Relaxed structures from a DFT study of these cases:
- bulk tetragonal (P4mm) BaTiO3; stress-free
- bulk fcc Ir; stress-free
- a shorted capacitor of tetragonal (P4mm) BaTiO3 (001) between Ir(001) electrodes; 17 cation planes thick, ending in BaO, fcc Ir strained to fit the film, abrupt single-domain model

They can include metastable forms, forms that only their symmetry keeps from distorting, and reference structures, such as a clean host or a free molecule. Many lattices were held, and may come from another functional. Learned potentials proposed many of the starting structures, and made any amorphous part.

A periodic stack of film and electrode (9 Ba, 10 Ir, 25 O and 8 Ti atoms), relaxed in r2SCAN+rVV10 with its third lattice vector free:
52
Lattice="3.9652 0 0 0 3.9652 0 0 0 46.0712" pbc="T T T"
Ba 0 0 0
O 1.983 0 1.906
O 0 1.983 1.906
Ti 1.983 1.983 2.079
O 1.983 1.983 3.878
Ba 0 0 4.057
O 1.983 0 6
O 0 1.983 6
Ti 1.983 1.983 6.181
O 1.983 1.983 7.988
Ba 0 0 8.161
O 1.983 0 10.098
O 0 1.983 10.098
Ti 1.983 1.983 10.275
O 1.983 1.983 12.084
Ba 0 0 12.259
O 1.983 0 14.197
O 0 1.983 14.197
Ti 1.983 1.983 14.374
O 1.983 1.983 16.183
Ba 0 0 16.357
O 1.983 0 18.294
O 0 1.983 18.294
Ti 1.983 1.983 18.47
O 1.983 1.983 20.279
Ba 0 0 20.455
O 1.983 0 22.392
O 0 1.983 22.392
Ti 1.983 1.983 22.568
O 1.983 1.983 24.378
Ba 0 0 24.553
O 1.983 0 26.49
O 0 1.983 26.49
Ti 1.983 1.983 26.664
O 1.983 1.983 28.471
Ba 0 0 28.656
O 1.983 0 30.615
O 0 1.983 30.615
Ti 1.983 1.983 30.779
O 1.983 1.983 32.561
Ba 0 0 32.776
Ir 0 0 36.021
Ir 1.983 1.983 35.983
Ir 1.983 0 37.75
Ir 0 1.983 37.75
Ir 0 0 39.655
Ir 1.983 1.983 39.668
Ir 1.983 0 41.56
Ir 0 1.983 41.56
Ir 0 0 43.222
Ir 1.983 1.983 43.49
O 1.983 1.983 45.551
